Relaxed structures: amorphous Fe67B23Nb10

A learned potential made each cell by melting and quenching, and DFT then relaxed it at 0 K.

A cell of the glass, with its volume free (B22Fe65Nb10), relaxed in r2SCAN:
97
Lattice="10.2226 0 0 0 10.2226 0 0 0 10.2226" pbc="T T T"
B 7.05 6.753 0.133
Fe 3.418 3.034 0.484
Fe 0.25 3.872 0.658
Fe 1.465 8.839 0.735
Nb 6.172 10.13 0.677
Fe 9.069 5.898 0.77
Fe 9.382 10.077 0.929
B 4.893 1.799 1.125
Nb 4.869 7.399 1.164
B 9.93 7.828 1.158
Fe 8.051 1.994 1.263
Fe 5.754 3.555 1.307
B 10.161 1.791 1.363
B 2.128 4.412 1.371
Fe 1.513 6.51 1.6
Fe 3.516 0.401 1.717
Fe 6.649 5.539 1.718
B 1.131 0.43 1.941
Fe 3.974 5.083 1.975
Fe 1.68 2.483 2.232
Nb 7.725 7.894 2.153
B 7.43 3.575 2.526
B 0.119 5.197 2.577
Fe 6.139 1.741 2.748
B 9.716 6.801 2.658
Fe 2.769 8.657 2.748
Fe 9.533 3.346 2.845
Fe 5.39 9.12 2.892
Fe 7.792 0.055 2.975
Nb 3.888 2.523 3.325
Fe 8.312 5.316 3.315
Nb 0.169 8.929 3.253
Fe 9.911 1.17 3.431
Fe 1.969 4.578 3.42
Fe 3.676 6.721 3.707
Fe 2.064 0.655 3.825
Fe 5.913 4.232 3.827
Fe 6.211 6.658 3.892
B 3.899 10.061 3.941
B 3.883 4.778 4.222
Fe 1.112 6.783 4.17
Fe 7.747 2.348 4.386
B 6.853 8.589 4.449
Fe 6 0.362 4.676
Fe 8.673 7.225 4.673
Fe 0.029 4.771 4.834
B 5.554 2.326 4.89
Fe 4.783 8.409 5.111
Fe 8.498 9.623 5.126
Fe 1.814 2.773 5.159
Fe 2.417 8.706 5.188
B 0.124 8.147 5.533
Fe 9.711 2.717 5.667
B 6.334 3.623 5.75
Fe 7.865 5.074 5.749
Fe 3.828 0.917 5.779
Fe 5.175 5.64 5.842
Fe 2.607 5.788 5.755
Nb 0.641 0.181 5.87
Fe 4.174 3.508 5.865
Fe 6.856 7.26 6.371
B 7.804 3.078 6.599
Fe 10.068 6.222 6.747
Fe 6.478 9.586 6.701
Fe 6.095 1.8 6.907
Fe 8.601 1.112 7.005
Fe 1.42 4.272 7.175
Fe 1.352 8.032 7.216
Nb 8.826 8.503 7.382
Nb 3.992 7.837 7.536
Fe 0.798 1.858 7.594
Fe 2.574 10.218 7.595
Fe 6.333 4.185 7.762
B 5.767 6.235 7.84
Fe 9.256 3.957 7.893
Fe 3.847 5.197 7.902
B 1.947 6.179 7.86
Nb 3.369 2.538 8.053
Fe 4.971 0.195 8.285
B 7.643 2.548 8.352
Fe 7.918 6.109 8.486
Fe 0.054 9.877 8.735
Fe 7.591 0.375 8.937
Fe 6.249 8.124 8.88
B 0.956 3.26 8.956
B 1.925 8.882 8.989
Fe 0.321 6.991 9.25
Fe 5.823 2.402 9.429
Fe 9.405 2.013 9.493
Fe 2.095 4.802 9.559
Fe 5.371 5.382 9.746
Fe 2.879 7.004 9.736
Fe 8.464 8.263 9.879
Fe 3.718 9.261 9.902
Nb 1.704 1.131 10.028
B 4.143 1.103 9.963
Fe 7.746 4.083 10.039

A cell of the glass, with its volume free (B24Fe69Nb10), relaxed in r2SCAN:
103
Lattice="10.4053 0 0 0 10.4053 0 0 0 10.4053" pbc="T T T"
Fe 0.662 10.177 0.018
B 4.594 0.878 0.063
Fe 8.619 1.294 0.388
Nb 6.406 9.789 0.407
Fe 6.216 2.102 0.546
Fe 9.733 4.42 0.505
Fe 2.13 4.459 0.593
Fe 9.07 9.05 0.845
Fe 3.712 2.467 0.987
Fe 6.152 6.219 1.116
Nb 3.271 6.698 1.084
Nb 3.273 9.796 1.175
Fe 8.809 6.395 1.413
B 9.937 2.41 1.508
B 5.048 8.071 1.649
Fe 0.999 8.341 1.741
B 5.092 0.881 1.791
Nb 7.582 3.718 1.782
B 0.493 3.792 2.022
Fe 1.652 1.947 2.112
Fe 10.191 0.33 2.186
Fe 4.372 4.522 2.191
Fe 0.857 5.875 2.166
Fe 7.19 8.06 2.315
Fe 7.46 0.925 2.565
B 7.373 6.033 2.822
B 8.484 9.537 2.81
Fe 5.423 9.533 2.975
Fe 5.255 2.554 3.166
Fe 3.544 0.628 3.317
B 3.024 5.845 3.317
Fe 9.59 7.888 3.284
Fe 3.177 8.112 3.277
Fe 5.203 6.698 3.448
Fe 9.859 2.618 3.514
Fe 9.25 5.049 3.555
B 3.094 2.645 3.665
Fe 1.639 4.206 3.727
Fe 6.416 4.607 3.837
Fe 1.264 9.594 3.758
Fe 1.201 6.822 4.279
Fe 9.381 0.046 4.4
Fe 5.955 0.846 4.475
Fe 1.346 1.525 4.495
Fe 7.664 2.682 4.503
Fe 3.99 4.254 4.683
Fe 7.749 6.68 4.747
Fe 7.304 9.095 4.735
Fe 4.427 9.221 5.103
B 2.608 0.018 5.166
B 9.249 3.773 5.242
B 2.38 3.098 5.353
B 5.66 5.513 5.435
B 7.738 0.788 5.485
Fe 3.841 1.616 5.496
B 0.596 3.335 5.507
Nb 3.498 6.555 5.529
Fe 2.202 8.534 5.684
Nb 10.019 8.205 5.84
Fe 9.578 1.759 5.878
Fe 5.69 3.132 5.891
Fe 10.103 5.563 6.038
Fe 7.561 4.798 6.26
Fe 5.943 7.38 6.288
Fe 0.668 0.015 6.354
Fe 1.966 4.681 6.604
B 3.557 3.263 6.747
Nb 5.79 0.063 6.828
Fe 8.417 9.987 6.978
Fe 7.502 2.165 7.138
Fe 1.736 2.054 7.211
Fe 8.121 7.162 7.166
Fe 3.072 10.359 7.224
Fe 9.769 3.591 7.262
Fe 4.687 4.885 7.281
Fe 1.566 6.912 7.427
B 1.513 8.906 7.5
Fe 4.089 8.062 7.594
B 6.392 3.911 7.848
B 10.017 6.714 7.85
Fe 6.707 8.734 8.309
B 1.298 10.362 8.393
Nb 9.727 1.192 8.47
Nb 5 2.136 8.476
Fe 10.03 8.803 8.508
Fe 6.387 5.974 8.603
Fe 0.815 4.811 8.738
Fe 8.824 5.302 8.687
B 7.328 0.879 8.919
Fe 2.919 3.595 8.874
Fe 3.225 6.024 8.886
Fe 4.509 9.901 9.02
B 9.707 3.406 9.22
Fe 7.604 3.257 9.347
Fe 2.354 8.583 9.393
B 8.307 9.856 9.356
Fe 2.602 1.062 9.555
Fe 7.942 7.49 9.865
Fe 5.037 7.655 9.883
Fe 5.084 4.497 10.128
Nb 0.469 6.912 10.131
Fe 0.854 2.566 10.29
B 7.56 5.267 10.354

A cell of the glass, with its volume free (B24Fe69Nb10), relaxed in r2SCAN:
103
Lattice="10.4183 0 0 0 10.4183 0 0 0 10.4183" pbc="T T T"
Fe 1.073 6.113 0.008
Nb 9.425 10.332 0.011
Fe 9.392 7.659 0.073
Fe 7.376 9.061 0.424
Fe 0.614 3.703 0.598
Fe 8.831 5.367 0.561
Fe 5.726 0.216 0.742
Fe 5.145 7.983 0.819
Fe 1.044 8.792 0.914
Fe 1.273 1.052 1.042
B 3.168 8.703 0.97
Fe 5.604 5.525 1.074
Fe 9.44 2.172 1.223
Fe 7.49 3.549 1.401
Fe 3.974 1.725 1.502
B 6.08 2.058 1.541
Fe 3.461 4.219 1.526
Fe 7.5 7.062 1.708
B 2.55 10.121 1.742
Nb 2.847 6.753 1.947
B 2.15 2.733 1.972
Fe 7.738 0.826 2.216
B 10.032 0.44 2.279
B 9.643 4.183 2.321
Fe 9.044 9.071 2.43
Nb 10.075 6.674 2.509
Fe 1.319 4.641 2.578
Fe 6.556 9.164 2.731
Fe 4.121 9.312 2.736
Fe 5.43 3.635 2.786
Fe 0.444 2.318 3.086
B 8.7 2.931 3.122
Fe 7.794 5.083 3.106
Fe 5.59 6.896 3.243
Fe 2.702 1.101 3.349
B 7.938 7.784 3.617
Nb 5.451 1.027 3.715
Nb 1.152 9.633 3.687
Fe 3.942 5.284 3.785
Fe 9.159 1.068 4.179
Fe 2.513 3.448 4.252
B 6.032 5.031 4.299
Fe 1.351 6.156 4.335
Fe 7.25 3.16 4.574
Fe 9.866 4.125 4.579
Fe 3.288 7.713 4.576
Fe 9.788 8.08 4.606
B 3.609 9.956 4.675
Fe 5.436 8.616 4.912
Fe 4.905 3.566 5.356
Nb 7.761 6.373 5.372
Nb 7.753 9.569 5.433
Fe 3.579 1.561 5.499
Nb 0.99 1.882 5.709
B 1.234 4.384 5.71
Fe 5.197 6.167 5.946
Fe 2.918 5.564 5.959
Fe 1.27 7.831 6.021
Fe 6.316 1.373 6.077
Fe 8.88 2.272 6.283
Fe 10.218 5.959 6.339
Fe 10.193 10 6.305
Fe 2.243 9.943 6.378
B 9.255 7.975 6.594
Fe 4.716 10.059 6.633
B 0.049 3.799 6.817
Fe 8.343 4.445 6.93
B 4.551 2.399 7.07
Fe 3.654 7.908 7.099
Fe 6.477 7.883 7.192
Fe 2.448 3.583 7.408
B 6.598 10.086 7.534
Fe 6.551 2.966 7.701
Fe 4.867 4.532 7.651
B 6.684 5.783 7.66
Fe 2.955 1.28 7.912
B 3.5 6.043 7.913
Fe 8.16 0.924 7.967
Fe 1.532 5.861 7.991
Fe 8.671 6.572 8.088
Fe 8.319 8.973 8.269
B 3.401 9.671 8.287
B 9.969 10.371 8.256
Nb 0.459 8.177 8.445
B 8.427 2.943 8.483
Fe 5.267 1.112 8.735
Nb 0.205 2.177 8.694
B 4.106 2.957 8.666
Fe 9.906 4.714 8.785
Fe 5.106 6.515 8.956
Fe 5.367 9.017 8.976
Fe 1.487 10.366 9.129
B 1.479 4.184 9.239
B 6.986 10.367 9.314
Fe 7.216 4.571 9.372
Fe 2.974 7.78 9.538
Fe 3.269 5.029 9.723
Fe 7.136 7.016 9.734
Fe 2.637 2.515 10.035
Fe 7.38 1.881 10.112
B 8.939 3.385 10.091
Fe 5.283 3.272 10.342
Fe 3.515 10.305 10.276
